Relaxed point defects in Bi2MoO6 (Pca21)

Each is one defect in a periodic cell, named by the atoms that it adds and removes. Nearby atoms may have rearranged, and its site needn't be the most stable one. Unless it was free, the lattice is the bulk crystal's, which may come from another functional.

Sn in place of one Mo atom (Bi32Mo15O96Sn, charge -2), loosely relaxed in r2SCAN:
144
Lattice="0 0 -11.1015 11.0802 0 -5.5507 0 -16.318 0" pbc="T T T"
O 9.837 -12.626 -15.901
O 9.61 -8.14 -15.484
O 10.005 -4.44 -15.461
O 9.754 -16.288 -15.382
O 10.657 -10.51 -14.553
O 7.881 -5.808 -14.571
O 8.762 -2.351 -14.427
Mo 11.04 -12.235 -14
Mo 8.259 -4.084 -14.023
Bi 8.423 -9.374 -13.902
Bi 5.662 -6.892 -13.915
Bi 8.167 -15.061 -13.846
Bi 10.936 -1.292 -13.725
O 9.549 -12.609 -13.126
O 6.77 -3.729 -13.149
O 3.862 -4.416 -12.825
O 6.626 -11.853 -12.687
O 6.979 -8.16 -12.715
O 4.211 -8.128 -12.705
O 9.764 -8.133 -12.693
O 9.403 -4.466 -12.726
O 4.099 -16.28 -12.605
O 6.851 -16.312 -12.627
O 9.616 -16.255 -12.609
O 3.206 -10.52 -11.766
O 8.741 -10.502 -11.757
O 5.925 -5.833 -11.787
O 2.291 -13.955 -11.68
O 7.837 -13.943 -11.669
O 5.062 -2.353 -11.69
O 10.596 -2.177 -11.591
Mo 5.533 -4.095 -11.268
Mo 2.816 -12.239 -11.222
Mo 8.361 -12.234 -11.218
Bi 5.429 -9.385 -11.158
Bi 5.693 -15.079 -11.057
Bi 10.941 -9.402 -11.142
Bi 2.625 -6.898 -11.144
Bi 2.908 -1.257 -11.07
Bi 8.516 -1.294 -11.052
Bi 0.142 -15.081 -11.029
Bi 8.209 -6.799 -11.014
O 9.852 -12.628 -10.355
O 7.016 -3.754 -10.385
O 1.533 -3.699 -10.35
O 4.291 -12.636 -10.338
O 4.074 -8.149 -9.952
O 4.381 -4.458 -9.979
O 4.221 -16.304 -9.855
O 1.681 -11.868 -9.927
O 7.244 -11.866 -9.91
O 1.321 -8.173 -9.926
O 6.85 -8.18 -9.923
O 9.628 -8.129 -9.911
O 9.765 -4.7 -9.889
O 9.746 -16.269 -9.822
O 1.469 -0.03 -9.84
O 6.993 -0.012 -9.822
O 5.12 -10.516 -9.015
O 10.643 -10.509 -8.999
O 2.339 -5.818 -8.984
O 0.469 -13.954 -8.887
O 6.02 -13.945 -8.874
O 7.787 -5.911 -8.916
O 3.251 -2.364 -8.897
O 8.821 -2.383 -8.919
Mo 2.734 -4.081 -8.464
Mo 8.382 -4.139 -8.502
Mo 5.5 -12.232 -8.44
Mo 11.041 -12.236 -8.448
Bi 2.911 -9.418 -8.381
Bi 5.678 -6.883 -8.357
Bi 2.666 -15.101 -8.269
Bi 8.179 -15.074 -8.292
Bi 8.433 -9.416 -8.35
Bi 0.149 -6.86 -8.259
Bi 5.428 -1.27 -8.285
Bi 10.947 -1.255 -8.296
O 4.01 -12.611 -7.568
O 9.551 -12.614 -7.578
O 1.225 -3.699 -7.591
O 6.832 -3.741 -7.645
O 1.469 -8.216 -7.159
O 4.235 -8.176 -7.167
O 9.754 -8.134 -7.156
O 3.866 -4.459 -7.177
O 4.138 -16.289 -7.091
O 9.642 -16.293 -7.067
O 1.08 -11.856 -7.145
O 6.618 -11.837 -7.139
O 6.982 -8.194 -7.148
O 9.409 -4.483 -7.119
O 1.328 -0.028 -7.06
O 6.886 -0.037 -7.06
O 3.192 -10.517 -6.212
O 8.737 -10.508 -6.221
O 5.979 -5.827 -6.24
O 5.105 -2.358 -6.161
O 2.293 -13.959 -6.115
O 7.823 -13.939 -6.122
O 0.492 -5.986 -6.146
O 10.605 -2.363 -6.122
Mo 2.808 -12.239 -5.667
Mo 8.348 -12.236 -5.668
Sn 0.011 -4.088 -5.73
Mo 5.637 -4.075 -5.728
Bi 5.393 -9.402 -5.586
Bi 10.952 -9.392 -5.571
Bi 2.579 -6.854 -5.588
Bi 8.182 -6.904 -5.608
Bi 0.151 -15.083 -5.504
Bi 5.645 -15.104 -5.523
Bi 8.458 -1.25 -5.505
Bi 2.859 -1.385 -5.401
O 4.288 -12.626 -4.789
O 7.122 -3.702 -4.835
O 1.694 -3.535 -4.74
O 1.676 -11.864 -4.372
O 7.231 -11.855 -4.362
O 1.322 -8.194 -4.367
O 4.085 -8.15 -4.357
O 6.858 -8.171 -4.389
O 4.495 -4.415 -4.443
O 4.226 -16.291 -4.272
O 1.441 -0.049 -4.268
O 6.996 -0.02 -4.305
O 2.293 -5.798 -3.48
O 5.107 -10.519 -3.434
O 0.478 -13.958 -3.335
O 6.014 -13.948 -3.342
O 3.285 -2.266 -3.279
Mo 2.649 -4.033 -2.992
Mo 5.503 -12.238 -2.885
Bi 2.891 -9.394 -2.827
Bi 0.115 -6.876 -2.843
Bi 2.645 -15.071 -2.722
Bi 5.394 -1.262 -2.73
O 4.015 -12.631 -2.013
O 1.222 -3.689 -2.012
O 1.082 -11.853 -1.6
O 1.452 -8.165 -1.608
O 1.331 -0.032 -1.511
O 0.429 -5.806 -0.664
Mo 0.042 -4.079 -0.119

Sn in place of one Mo atom (Bi32Mo15O96Sn), loosely relaxed in r2SCAN:
144
Lattice="0 0 -11.1015 11.0802 0 -5.5507 0 -16.318 0" pbc="T T T"
O 9.857 -12.631 -15.902
O 9.615 -8.182 -15.483
O 9.942 -4.516 -15.517
O 9.786 -16.283 -15.384
O 10.663 -10.522 -14.566
O 7.852 -5.799 -14.56
O 8.804 -2.349 -14.475
Mo 8.248 -4.058 -14.071
Mo 11.044 -12.236 -13.985
Bi 8.415 -9.428 -13.881
Bi 5.685 -6.912 -13.9
Bi 10.998 -1.174 -13.892
Bi 8.184 -15.054 -13.807
O 4.036 -12.627 -13.09
O 9.542 -12.612 -13.127
O 6.804 -3.688 -13.146
O 3.817 -4.834 -12.842
O 9.442 -4.433 -12.778
O 6.655 -11.87 -12.678
O 6.98 -8.2 -12.697
O 9.78 -8.202 -12.707
O 4.219 -8.137 -12.676
O 9.658 -16.294 -12.618
O 4.101 0.001 -12.62
O 6.862 -0.038 -12.613
O 4.862 -2.513 -11.837
O 2.306 -13.957 -11.651
O 7.854 -13.983 -11.663
O 3.201 -10.523 -11.748
O 8.755 -10.519 -11.726
O 6.026 -5.812 -11.74
O 10.709 -2.184 -11.456
Sn 10.98 -4.31 -11.39
Mo 8.373 -12.259 -11.211
Mo 2.832 -12.236 -11.197
Bi 5.458 -9.404 -11.16
Mo 5.53 -4.112 -11.233
Bi 0.141 -15.028 -11.071
Bi 10.939 -9.427 -11.125
Bi 2.657 -6.939 -11.127
Bi 2.892 -1.244 -11.065
Bi 5.682 -15.073 -11.04
Bi 8.209 -6.812 -11.007
Bi 8.469 -1.243 -11.01
O 6.956 -3.585 -10.355
O 4.314 -12.633 -10.322
O 9.867 -12.649 -10.349
O 1.456 -3.674 -10.208
O 9.681 -4.805 -9.981
O 1.702 -11.875 -9.895
O 7.257 -11.911 -9.901
O 1.343 -8.243 -9.929
O 4.106 -8.186 -9.922
O 6.869 -8.198 -9.902
O 9.65 -8.134 -9.875
O 4.383 -4.498 -9.949
O 4.223 0 -9.858
O 9.765 -16.259 -9.805
O 1.424 -0.013 -9.81
O 7.006 -0.041 -9.833
O 5.17 -10.534 -8.985
O 10.648 -10.522 -8.983
O 7.701 -5.871 -8.961
O 0.484 -13.955 -8.867
O 6.011 -13.988 -8.878
O 2.332 -5.827 -8.934
O 8.906 -2.41 -8.943
O 3.236 -2.394 -8.823
Mo 8.373 -4.135 -8.514
Mo 5.523 -12.255 -8.431
Mo 11.045 -12.241 -8.429
Bi 2.945 -9.493 -8.406
Bi 5.67 -6.91 -8.358
Mo 2.738 -4.113 -8.387
Bi 2.666 -15.009 -8.277
Bi 8.19 -15.046 -8.251
Bi 8.413 -9.439 -8.338
Bi 0.124 -6.974 -8.345
Bi 5.421 -1.278 -8.256
Bi 10.973 -1.251 -8.278
O 4.029 -12.614 -7.555
O 9.546 -12.629 -7.571
O 6.883 -3.683 -7.617
O 1.273 -3.761 -7.407
O 1.486 -8.293 -7.191
O 9.759 -8.141 -7.16
O 9.454 -4.545 -7.197
O 1.358 -16.31 -7.068
O 4.126 -16.252 -7.085
O 6.655 -11.892 -7.133
O 1.066 -11.845 -7.123
O 4.214 -8.21 -7.139
O 6.986 -8.202 -7.132
O 3.92 -4.502 -7.145
O 6.876 -0.033 -7.059
O 9.647 -16.264 -7.035
O 3.203 -10.531 -6.188
O 8.744 -10.516 -6.206
O 0.464 -6.149 -6.208
O 6.037 -5.805 -6.242
O 2.299 -13.954 -6.138
O 7.857 -13.979 -6.097
O 5.106 -2.369 -6.15
O 10.561 -2.383 -6.105
Mo 8.364 -12.249 -5.663
Bi 2.608 -6.968 -5.727
Mo 5.65 -4.078 -5.702
Mo 2.819 -12.243 -5.645
Bi 5.414 -9.419 -5.56
Bi 10.95 -9.445 -5.566
Bi 8.184 -6.914 -5.581
Bi 2.874 -1.19 -5.56
Bi 0.141 -15.028 -5.477
Bi 5.696 -15.044 -5.498
Bi 8.462 -1.256 -5.517
O 0.721 -2.639 -4.941
O 4.295 -12.645 -4.764
O 7.154 -3.674 -4.828
O 1.682 -11.883 -4.351
O 7.242 -11.886 -4.361
O 1.36 -8.176 -4.359
O 6.865 -8.179 -4.368
O 4.572 -4.451 -4.379
O 1.483 -16.29 -4.286
O 4.232 -16.269 -4.287
O 4.099 -8.146 -4.34
O 6.997 -0.022 -4.279
O 1.959 -5.167 -4.017
O 5.134 -10.528 -3.421
O 3.22 -2.38 -3.43
O 0.481 -13.969 -3.315
O 6.028 -13.968 -3.32
Mo 5.519 -12.246 -2.869
Mo 2.734 -4.022 -2.882
Bi 2.901 -9.397 -2.82
Bi 0.06 -6.934 -2.847
Bi 5.437 -1.22 -2.775
Bi 2.663 -15.032 -2.712
O 1.348 -3.557 -1.885
O 1.074 -11.867 -1.572
O 1.482 -8.135 -1.631
O 1.367 -0.003 -1.479
O 0.506 -5.768 -0.682
Mo 0.047 -4.087 -0.089

Sn in place of one Mo atom (Bi32Mo15O96Sn, charge +2), loosely relaxed in r2SCAN:
144
Lattice="0 0 -11.1015 11.0802 0 -5.5507 0 -16.318 0" pbc="T T T"
O 9.891 -12.636 -15.923
O 9.606 -8.235 -15.514
O 9.786 -16.299 -15.398
O 10.22 -4.483 -15.403
O 10.664 -10.524 -14.576
O 8.828 -2.365 -14.62
O 8.017 -5.655 -14.393
Mo 11.057 -12.251 -13.994
Bi 10.985 -1.242 -14.018
Bi 8.432 -9.459 -13.917
Mo 8.408 -3.97 -13.867
Bi 8.234 -15.115 -13.75
O 4.041 -12.637 -13.119
O 9.557 -12.618 -13.141
O 7.038 -3.491 -12.858
O 6.641 -11.86 -12.652
O 9.738 -8.189 -12.701
O 4.25 -8.128 -12.722
O 7.013 -8.145 -12.699
O 9.703 -4.103 -12.667
O 4.185 -16.311 -12.59
O 9.75 -0.12 -12.594
O 6.958 -0.11 -12.52
O 4.783 -2.635 -11.907
O 3.22 -10.511 -11.761
O 6.062 -5.699 -11.84
O 2.34 -13.984 -11.654
O 7.867 -13.986 -11.655
O 8.767 -10.534 -11.736
Mo 8.397 -12.275 -11.202
Mo 2.849 -12.238 -11.222
Bi 5.436 -9.405 -11.16
Bi 2.645 -6.911 -11.185
Bi 8.235 -6.934 -11.181
Mo 5.582 -4.08 -11.182
Bi 0.139 -15.026 -11.068
Bi 10.94 -9.482 -11.145
Bi 2.907 -1.256 -11.069
Bi 5.683 -15.087 -11.019
Bi 8.425 -1.282 -10.94
O 1.647 -3.645 -10.48
O 9.911 -12.677 -10.377
O 4.331 -12.62 -10.35
O 10.314 -3.186 -10.193
O 4.331 -4.666 -10.054
O 6.804 -3.415 -10.111
O 1.355 -8.254 -10.002
O 1.707 -11.891 -9.929
O 7.308 -11.922 -9.873
O 9.633 -8.182 -9.933
O 4.125 -8.133 -9.937
O 6.877 -8.142 -9.934
O 4.218 -16.304 -9.807
O 9.783 -16.286 -9.827
O 9.486 -4.332 -9.802
O 1.394 -0.058 -9.777
O 6.998 -0.066 -9.806
O 2.213 -5.838 -9.082
O 5.19 -10.522 -9.011
O 10.653 -10.543 -9.002
O 3.378 -2.446 -8.992
O 6.019 -13.982 -8.872
O 7.755 -5.7 -8.884
O 0.5 -13.982 -8.844
Mo 2.786 -4.145 -8.595
O 8.632 -2.234 -8.555
Mo 11.073 -12.272 -8.467
Mo 5.522 -12.251 -8.438
Bi 2.938 -9.485 -8.431
Bi 8.434 -9.454 -8.365
Bi 0.113 -6.966 -8.409
Bi 5.674 -6.935 -8.386
Bi 8.179 -15.031 -8.255
Mo 8.165 -4.008 -8.262
Bi 2.653 -15.067 -8.241
Bi 5.427 -1.305 -8.209
Bi 10.911 -1.298 -8.211
O 1.288 -3.653 -7.685
O 9.588 -12.662 -7.591
O 4.008 -12.616 -7.598
O 6.567 -3.592 -7.408
O 3.868 -4.62 -7.312
O 1.474 -8.291 -7.242
O 4.223 -8.197 -7.175
O 9.745 -8.143 -7.164
O 6.621 -11.89 -7.115
O 1.086 -11.847 -7.144
O 7.011 -8.187 -7.14
O 4.086 -16.278 -6.988
O 6.855 -16.305 -7.028
O 9.639 -16.213 -6.999
O 1.476 -0.227 -6.992
O 9.214 -4.408 -6.916
O 0.408 -6.107 -6.323
O 3.233 -10.531 -6.211
O 8.758 -10.533 -6.248
O 2.302 -13.973 -6.145
O 7.866 -13.968 -6.108
O 5.985 -5.826 -6.109
O 4.704 -2.323 -6.127
O 10.589 -2.313 -6.057
Sn 0.464 -4.21 -5.875
Bi 2.585 -6.997 -5.755
Mo 2.841 -12.255 -5.673
Mo 8.391 -12.245 -5.666
Mo 5.477 -4.133 -5.694
Bi 10.976 -9.478 -5.585
Bi 5.409 -9.43 -5.572
Bi 8.22 -6.965 -5.634
Bi 8.422 -1.228 -5.574
Bi 0.174 -15.101 -5.469
Bi 5.764 -14.971 -5.452
Bi 2.988 -1.129 -5.466
O 1.81 -2.847 -5.15
O 4.318 -12.655 -4.792
O 4.139 -4.509 -4.608
O 6.731 -3.622 -4.593
O 1.706 -11.887 -4.381
O 7.288 -11.874 -4.353
O 1.35 -8.205 -4.402
O 6.881 -8.167 -4.353
O 4.104 -8.136 -4.365
O 4.299 -16.255 -4.265
O 7.035 -16.309 -4.254
O 1.556 -0.043 -4.287
O 1.554 -5.145 -4.212
O 0.519 -14.008 -3.355
O 5.159 -10.53 -3.44
O 6.094 -13.957 -3.304
O 3.391 -2.244 -3.342
Mo 2.555 -3.888 -3.195
Mo 5.542 -12.241 -2.864
Bi 0.067 -6.937 -2.895
Bi 5.666 -6.914 -2.861
Bi 2.905 -9.4 -2.846
Bi 5.48 -1.272 -2.745
Bi 2.685 -15.032 -2.641
O 1.196 -3.402 -2.155
O 3.459 -4.896 -2.103
O 1.473 -8.122 -1.696
O 1.118 -11.901 -1.619
O 1.357 -0.012 -1.469
O 0.46 -5.689 -0.848
Mo 0.093 -4.042 -0.138

Sn in place of one Mo atom (Bi32Mo15O96Sn, charge +4), loosely relaxed in r2SCAN:
144
Lattice="0 0 -11.1015 11.0802 0 -5.5507 0 -16.318 0" pbc="T T T"
O 9.892 -12.667 -15.935
O 9.607 -8.25 -15.527
O 9.759 -16.287 -15.386
O 10.302 -4.499 -15.408
O 8.858 -2.39 -14.663
O 10.67 -10.543 -14.587
O 8.062 -5.613 -14.299
Mo 11.05 -12.267 -14.008
Bi 10.974 -1.23 -14.011
Bi 8.438 -9.485 -13.932
Mo 8.417 -3.928 -13.812
Bi 8.222 -15.092 -13.746
O 9.551 -12.624 -13.153
O 7.07 -3.385 -12.814
O 7.006 -8.163 -12.707
O 9.739 -8.207 -12.714
O 4.246 -8.143 -12.723
O 4.166 -16.306 -12.59
O 6.604 -11.871 -12.644
O 9.722 -3.979 -12.588
O 9.725 -0.116 -12.565
O 6.953 -0.115 -12.516
O 3.22 -10.553 -11.759
O 6.077 -5.628 -11.841
O 4.795 -2.648 -11.847
O 2.321 -14.056 -11.666
O 7.857 -13.991 -11.655
O 8.758 -10.543 -11.743
Mo 2.841 -12.281 -11.241
Mo 8.393 -12.28 -11.2
Bi 5.442 -9.421 -11.165
Bi 8.255 -6.976 -11.226
Bi 2.656 -6.916 -11.209
Bi 10.945 -9.511 -11.149
Mo 5.652 -4.045 -11.105
Bi 5.677 -15.075 -11.008
Bi 0.118 -15.013 -11.025
Bi 2.926 -1.295 -11.023
Bi 8.39 -1.274 -10.996
O 1.679 -3.589 -10.543
O 4.315 -12.671 -10.357
O 9.91 -12.683 -10.387
O 10.375 -2.966 -10.169
O 6.929 -3.352 -10.074
O 1.693 -11.946 -9.953
O 1.365 -8.246 -10.018
O 7.309 -11.928 -9.866
O 9.639 -8.204 -9.949
O 4.142 -8.129 -9.931
O 6.887 -8.147 -9.943
O 4.444 -4.634 -9.944
O 4.245 -16.314 -9.785
O 1.39 -0.07 -9.784
O 7.026 -0.052 -9.809
O 9.88 -0.097 -9.757
O 9.695 -4.159 -9.743
O 2.226 -5.801 -9.121
O 10.657 -10.553 -9.002
O 5.169 -10.546 -9.02
O 3.374 -2.422 -8.988
O 0.476 -14.023 -8.86
O 6.034 -13.995 -8.867
O 7.881 -5.658 -8.933
Mo 2.78 -4.131 -8.584
Mo 11.069 -12.29 -8.476
Mo 5.508 -12.261 -8.436
Bi 2.925 -9.489 -8.448
Bi 8.438 -9.468 -8.379
Bi 0.107 -6.969 -8.417
Bi 5.656 -6.964 -8.407
O 8.772 -2.205 -8.397
Bi 2.648 -15.06 -8.235
Bi 8.144 -14.995 -8.24
Mo 8.195 -4.022 -8.22
Bi 5.436 -1.285 -8.222
Bi 10.821 -1.308 -8.161
O 1.258 -3.635 -7.728
O 3.995 -12.652 -7.602
O 9.582 -12.675 -7.603
O 6.639 -3.615 -7.384
O 3.81 -4.598 -7.262
O 1.091 -11.886 -7.165
O 1.477 -8.284 -7.249
O 4.217 -8.196 -7.188
O 9.743 -8.145 -7.169
O 6.6 -11.898 -7.111
O 7.012 -8.194 -7.146
O 4.088 -16.292 -6.999
O 6.845 -16.285 -7.027
O 9.629 -16.221 -7.005
O 1.476 -0.23 -6.982
O 9.248 -4.454 -6.891
O 8.76 -10.547 -6.252
O 0.387 -6.084 -6.341
O 3.229 -10.547 -6.224
O 2.28 -14.012 -6.129
O 7.857 -13.976 -6.126
O 5.959 -5.806 -6.094
O 4.733 -2.337 -6.104
O 10.567 -2.28 -6.094
Sn 0.442 -4.183 -5.895
Bi 2.576 -7.001 -5.766
Mo 2.83 -12.268 -5.684
Mo 8.39 -12.249 -5.671
Bi 8.222 -6.997 -5.657
Bi 10.988 -9.481 -5.602
Bi 5.398 -9.45 -5.574
Mo 5.445 -4.137 -5.633
Bi 8.381 -1.218 -5.567
Bi 2.999 -1.132 -5.49
Bi 0.212 -15.131 -5.447
Bi 5.742 -14.957 -5.449
O 1.9 -2.907 -5.229
O 4.303 -12.672 -4.801
O 4.118 -4.542 -4.535
O 6.705 -3.636 -4.536
O 1.696 -11.898 -4.397
O 7.295 -11.884 -4.353
O 1.345 -8.211 -4.41
O 6.875 -8.175 -4.352
O 4.102 -8.144 -4.366
O 4.265 -16.236 -4.275
O 1.494 -0.185 -4.259
O 7.001 -16.31 -4.238
O 1.482 -5.091 -4.217
O 0.517 -14.027 -3.372
O 5.138 -10.549 -3.448
O 3.393 -2.23 -3.373
O 6.092 -13.962 -3.309
Mo 2.502 -3.824 -3.249
Mo 5.519 -12.256 -2.863
Bi 0.064 -6.954 -2.928
Bi 5.661 -6.942 -2.878
Bi 2.897 -9.415 -2.849
Bi 5.472 -1.249 -2.746
Bi 2.659 -15.076 -2.64
O 1.058 -3.165 -2.306
O 3.27 -4.809 -2.063
O 4.012 -12.684 -2.034
O 1.469 -8.119 -1.7
O 1.12 -11.938 -1.629
O 1.245 -0.116 -1.552
O 0.534 -5.606 -0.93
Mo 0.112 -4.023 -0.16

Sn in place of one Mo atom (Bi32Mo15O96Sn, charge -1, atomic moments summing to 0.9 μB), loosely relaxed in r2SCAN:
144
Lattice="0 0 -11.1015 11.0802 0 -5.5507 0 -16.318 0" pbc="T T T"
O 9.814 -12.65 -15.897
O 9.604 -8.176 -15.492
O 9.737 -16.261 -15.409
O 9.915 -4.411 -15.386
O 10.628 -10.527 -14.578
O 7.839 -5.82 -14.536
O 8.718 -2.323 -14.42
Mo 8.235 -4.068 -14.053
Mo 11.04 -12.24 -14.019
Bi 8.43 -9.449 -13.956
Bi 8.147 -15.042 -13.873
Bi 5.663 -6.883 -13.911
Bi 10.944 -1.244 -13.795
O 9.568 -12.629 -13.122
O 6.794 -3.693 -13.053
O 4.028 -4.547 -12.816
O 6.628 -11.867 -12.722
O 6.983 -8.205 -12.738
O 9.755 -8.196 -12.732
O 4.203 -8.108 -12.683
O 6.847 -0.018 -12.651
O 4.082 -16.313 -12.632
O 9.606 -16.236 -12.647
O 9.319 -4.5 -12.624
O 3.213 -10.488 -11.755
O 8.733 -10.527 -11.776
O 6.051 -5.846 -11.766
O 7.825 -13.962 -11.691
O 2.295 -13.944 -11.698
O 5.01 -2.367 -11.699
O 10.575 -2.164 -11.693
Sn 11.072 -4.078 -11.611
Mo 5.561 -4.109 -11.293
Mo 8.347 -12.25 -11.231
Mo 2.814 -12.225 -11.24
Bi 8.206 -6.936 -11.229
Bi 0.138 -15.069 -11.078
Bi 5.683 -15.075 -11.061
Bi 5.412 -9.378 -11.138
Bi 10.942 -9.442 -11.121
Bi 2.597 -6.894 -11.129
Bi 2.903 -1.277 -11.07
Bi 8.493 -1.264 -11.133
O 4.287 -12.616 -10.352
O 9.827 -12.641 -10.344
O 6.943 -3.684 -10.27
O 1.459 -3.737 -10.139
O 1.668 -11.857 -9.955
O 9.615 -8.17 -9.951
O 4.354 -4.531 -10.028
O 4.218 -16.307 -9.86
O 9.762 -16.303 -9.85
O 7.21 -11.881 -9.941
O 1.326 -8.219 -9.94
O 4.106 -8.095 -9.915
O 6.867 -8.12 -9.928
O 1.465 -0.003 -9.86
O 6.993 -0.018 -9.85
O 10.948 -4.292 -9.56
O 8.31 -5.645 -9.156
O 5.13 -10.496 -9.014
O 10.627 -10.518 -9.001
O 2.33 -5.869 -8.954
O 3.326 -2.383 -8.952
O 8.847 -2.422 -8.966
O 0.488 -13.955 -8.915
O 5.994 -13.958 -8.892
Mo 5.499 -12.231 -8.461
Mo 11.044 -12.237 -8.456
Mo 2.831 -4.128 -8.547
Bi 2.9 -9.429 -8.38
Bi 8.421 -9.391 -8.377
Mo 8.258 -4.024 -8.369
Bi 2.636 -15.054 -8.314
Bi 8.177 -15.096 -8.301
Bi 0.146 -6.934 -8.322
Bi 5.61 -6.912 -8.337
Bi 5.403 -1.277 -8.307
Bi 10.99 -1.274 -8.324
O 4.002 -12.585 -7.588
O 9.576 -12.639 -7.563
O 6.718 -3.725 -7.558
O 1.449 -3.628 -7.423
O 4.001 -4.552 -7.259
O 6.626 -11.86 -7.165
O 1.099 -11.839 -7.185
O 1.467 -8.235 -7.159
O 6.994 -8.153 -7.17
O 4.225 -8.129 -7.184
O 9.737 -8.146 -7.158
O 1.32 -16.313 -7.087
O 4.072 -0.001 -7.089
O 6.862 -0.04 -7.07
O 9.632 -0.007 -7.097
O 9.33 -4.349 -7.017
O 3.197 -10.484 -6.232
O 8.733 -10.531 -6.23
O 0.434 -6.004 -6.202
O 5.999 -5.845 -6.172
O 4.999 -2.38 -6.153
O 7.813 -13.963 -6.139
O 2.289 -13.94 -6.136
O 10.663 -2.331 -6.059
Mo 8.34 -12.251 -5.684
Mo 2.801 -12.219 -5.696
Mo 5.505 -4.114 -5.699
Bi 5.386 -9.404 -5.559
Bi 10.937 -9.407 -5.625
Bi 2.547 -6.861 -5.585
Bi 8.176 -6.902 -5.581
Bi 0.139 -15.05 -5.502
Bi 5.667 -15.087 -5.533
Bi 2.898 -1.268 -5.532
Bi 8.465 -1.25 -5.509
O 4.278 -12.593 -4.807
O 6.935 -3.695 -4.715
O 4.294 -4.504 -4.48
O 7.203 -11.873 -4.391
O 1.657 -11.839 -4.412
O 1.303 -8.19 -4.362
O 6.854 -8.183 -4.382
O 4.071 -8.138 -4.365
O 1.188 -3.566 -4.336
O 1.446 -0.02 -4.293
O 4.207 -0.006 -4.317
O 6.978 -0.028 -4.316
O 5.117 -10.495 -3.453
O 0.496 -13.951 -3.356
O 5.97 -13.959 -3.361
O 2.251 -5.818 -3.408
O 3.231 -2.392 -3.36
Mo 5.491 -12.231 -2.912
Mo 2.724 -4.1 -2.854
Bi 2.885 -9.379 -2.806
Bi 0.106 -6.845 -2.837
Bi 2.653 -15.06 -2.74
Bi 5.401 -1.293 -2.722
O 4.001 -12.587 -2.033
O 1.436 -3.718 -1.715
O 1.105 -11.836 -1.627
O 1.437 -8.151 -1.601
O 1.323 -0.012 -1.546
O 0.34 -5.807 -0.612
Mo 0.014 -4.064 -0.043
